Relaxed structures: R-3m Ba3As2O8(0001) on P42/mnm SnO2(101)

2 cells of Ba3As2O8(0001) on 2 of SnO2(101), with [1-210] along [10-1]; the film is strained by −0.4% and −4.6% in the plane and +1.9% along its normal. The learned potential PET-MAD placed the film on the substrate, for up to three pairs of terminations. DFT then relaxed up to 6 Å on each side of the interface, with the rest of the substrate held and the rest of the film rigid, and the same atoms of each slab alone.

The interface (12 As, 18 Ba, 104 O and 28 Sn atoms), relaxed in r2SCAN+rVV10:
162
Lattice="0 5.7317 0 -9.5039 0 0 0 0 53.76" pbc="T T F"
O -8.627 0.989 6.97
O -3.876 0.989 6.97
O -8.009 3.851 6.968
O -3.257 3.851 6.968
Sn -7.309 2.227 7.842
Sn -2.557 2.227 7.842
Sn -9.322 5.092 7.843
Sn -4.57 5.092 7.843
O -6.218 0.513 8.54
O -1.466 0.513 8.54
O -5.663 3.379 8.543
O -0.911 3.379 8.543
O -8.049 2.027 9.723
O -3.297 2.027 9.723
O -8.584 4.892 9.725
O -3.832 4.892 9.725
Sn -7.097 0.357 10.449
Sn -2.345 0.357 10.449
Sn -4.784 3.222 10.45
Sn -0.032 3.222 10.45
O -5.679 1.568 11.27
O -0.927 1.568 11.27
O -6.204 4.433 11.268
O -1.452 4.433 11.268
O -8.052 0.232 12.298
O -3.3 0.232 12.298
O -8.58 3.098 12.298
O -3.828 3.098 12.298
Sn -4.752 1.436 13.11
Sn 0 1.436 13.11
Sn -7.128 4.302 13.11
Sn -2.376 4.302 13.11
O -6.204 2.64 13.922
O -1.452 2.64 13.922
O -5.676 5.506 13.922
O -0.923 5.506 13.922
O -8.58 1.306 14.955
O -3.828 1.306 14.955
O -8.052 4.172 14.955
O -3.3 4.172 14.955
Sn -7.128 2.51 15.767
Sn -2.376 2.51 15.767
Sn -4.752 5.376 15.767
Sn 0 5.376 15.767
O -6.204 0.848 16.579
O -1.452 0.848 16.579
O -5.676 3.714 16.579
O -0.923 3.714 16.579
O -8.052 2.38 17.612
O -3.3 2.38 17.612
O -8.58 5.246 17.612
O -3.828 5.246 17.612
Sn -7.128 0.718 18.424
Sn -2.376 0.718 18.424
Sn -4.752 3.584 18.424
Sn 0 3.584 18.424
O -5.676 1.922 19.236
O -0.923 1.922 19.236
O -6.204 4.788 19.236
O -1.452 4.788 19.236
O -8.048 0.597 20.268
O -3.302 0.581 20.274
O -3.827 3.447 20.274
O -8.583 3.463 20.267
Sn -9.485 1.804 21.068
Sn -4.715 1.784 21.095
Sn -7.146 4.669 21.068
Sn -2.413 4.65 21.094
O -0.93 0.129 21.802
O -6.199 2.993 21.805
O -5.681 0.129 21.86
O -1.447 2.996 21.859
O -8.585 1.635 22.959
O -3.831 1.635 23.023
O -8.044 4.503 22.96
O -3.296 4.501 23.021
Sn -6.99 2.788 23.646
Sn -0.139 5.654 23.642
Sn -2.2 2.793 23.744
Sn -4.926 5.657 23.744
O -6.227 1.217 24.586
O -1.432 1.156 24.566
O -5.694 4.022 24.565
O -0.898 4.084 24.584
Ba -5.869 2.616 27.122
Ba -1.173 5.486 27.127
O -8.243 1.111 27.578
O -3.485 1.253 27.588
O -1.124 2.616 27.634
O -3.475 3.98 27.565
O -8.212 4.107 27.56
O -5.861 5.499 27.62
As -2.699 2.618 28.212
As -7.446 5.48 28.186
Ba -8.987 2.621 29.736
O -5.946 2.617 29.69
O -1.206 5.482 29.687
Ba -4.257 5.475 29.753
O -2.748 2.63 29.904
O -7.474 5.468 29.884
As -5.862 2.613 31.375
As -1.112 5.481 31.372
O -0.309 1.129 31.928
O -5.062 1.231 31.93
O -5.063 3.992 31.939
O -0.309 4.1 31.925
O -7.425 2.612 32.008
O -2.673 5.482 32.01
Ba -2.667 2.616 32.53
Ba -7.419 5.482 32.53
Ba -9.011 2.614 34.219
Ba -4.259 5.48 34.219
O -1.884 1.13 34.816
O -6.606 1.244 34.807
O -4.266 2.583 34.772
O -6.636 3.995 34.816
O -1.854 4.11 34.807
O -9.018 5.449 34.772
As -5.83 2.621 35.407
As -1.078 5.487 35.407
O -9.044 2.607 36.851
O -4.292 5.472 36.851
Ba -2.671 2.615 36.976
Ba -7.423 5.481 36.976
O -5.8 2.626 37.102
O -1.048 5.492 37.102
As -9.015 2.61 38.546
As -4.263 5.476 38.546
O -3.488 1.122 39.148
O -8.209 1.236 39.136
O -8.24 3.988 39.148
O -3.457 4.102 39.136
O -1.075 2.648 39.179
O -5.827 5.514 39.179
Ba -5.835 2.616 39.735
Ba -1.083 5.482 39.735
Ba -2.675 2.614 41.423
Ba -7.427 5.48 41.423
O -5.052 1.13 42.021
O -0.27 1.244 42.011
O -7.434 2.583 41.977
O -0.3 3.995 42.021
O -5.022 4.11 42.011
O -2.682 5.449 41.977
As -8.996 2.621 42.594
As -4.244 5.487 42.594
O -2.719 2.614 44.025
O -7.471 5.48 44.025
Ba -5.818 2.618 44.206
Ba -1.066 5.483 44.206
O -8.959 2.626 44.285
O -4.207 5.492 44.285
As -2.664 2.617 45.721
As -7.416 5.483 45.721
O -6.602 1.114 46.306
O -1.87 1.247 46.314
O -1.85 3.98 46.306
O -6.622 4.112 46.314
O -4.215 2.631 46.377
O -8.966 5.497 46.377
Ba -8.96 2.61 46.801
Ba -4.208 5.476 46.801

The strained slab of R-3m Ba3As2O8(0001) alone (12 As, 18 Ba and 48 O atoms), relaxed in r2SCAN+rVV10:
78
Lattice="0 5.7317 0 -9.5039 0 0 0 0 33.6" pbc="T T F"
Ba -5.901 2.606 6.995
Ba -1.149 5.473 6.995
O -1.142 2.614 7.376
O -5.894 5.481 7.377
O -8.251 1.107 7.46
O -3.49 1.239 7.455
O -3.499 3.972 7.459
O -8.242 4.105 7.454
As -2.689 2.608 8.042
As -7.441 5.473 8.042
O -5.896 2.607 9.501
O -1.145 5.473 9.501
Ba -9.046 2.611 9.573
Ba -4.294 5.475 9.573
O -2.625 2.605 9.735
O -7.378 5.469 9.735
As -5.861 2.608 11.192
As -1.109 5.474 11.193
O -0.313 1.119 11.761
O -5.063 1.23 11.758
O -7.431 2.608 11.799
O -5.065 3.985 11.762
O -0.311 4.096 11.759
O -2.679 5.474 11.799
Ba -2.666 2.611 12.352
Ba -7.418 5.477 12.352
Ba -9.01 2.609 14.04
Ba -4.258 5.475 14.04
O -1.883 1.125 14.638
O -6.605 1.239 14.629
O -4.265 2.578 14.594
O -6.635 3.991 14.638
O -1.853 4.105 14.629
O -9.017 5.444 14.594
As -5.829 2.617 15.229
As -1.077 5.482 15.229
O -9.043 2.602 16.673
O -4.291 5.468 16.673
Ba -2.67 2.61 16.798
Ba -7.422 5.476 16.798
O -5.799 2.621 16.924
O -1.047 5.487 16.924
As -9.014 2.605 18.367
As -4.262 5.471 18.367
O -3.487 1.117 18.97
O -8.207 1.232 18.957
O -1.074 2.643 19.001
O -8.239 3.983 18.97
O -3.456 4.098 18.957
O -5.826 5.509 19.001
Ba -5.834 2.611 19.557
Ba -1.082 5.477 19.557
Ba -2.674 2.609 21.245
Ba -7.426 5.475 21.245
O -5.051 1.125 21.843
O -0.269 1.239 21.833
O -7.433 2.578 21.798
O -0.298 3.991 21.843
O -5.021 4.105 21.833
O -2.681 5.444 21.798
As -8.995 2.617 22.416
As -4.243 5.482 22.416
O -2.718 2.609 23.847
O -7.47 5.475 23.847
Ba -5.816 2.613 24.028
Ba -1.065 5.479 24.028
O -8.958 2.621 24.107
O -4.206 5.487 24.107
As -2.663 2.612 25.543
As -7.415 5.478 25.543
O -6.601 1.11 26.128
O -1.869 1.242 26.136
O -1.849 3.975 26.128
O -6.62 4.108 26.136
O -4.213 2.626 26.199
O -8.965 5.492 26.199
Ba -8.959 2.606 26.623
Ba -4.207 5.471 26.623
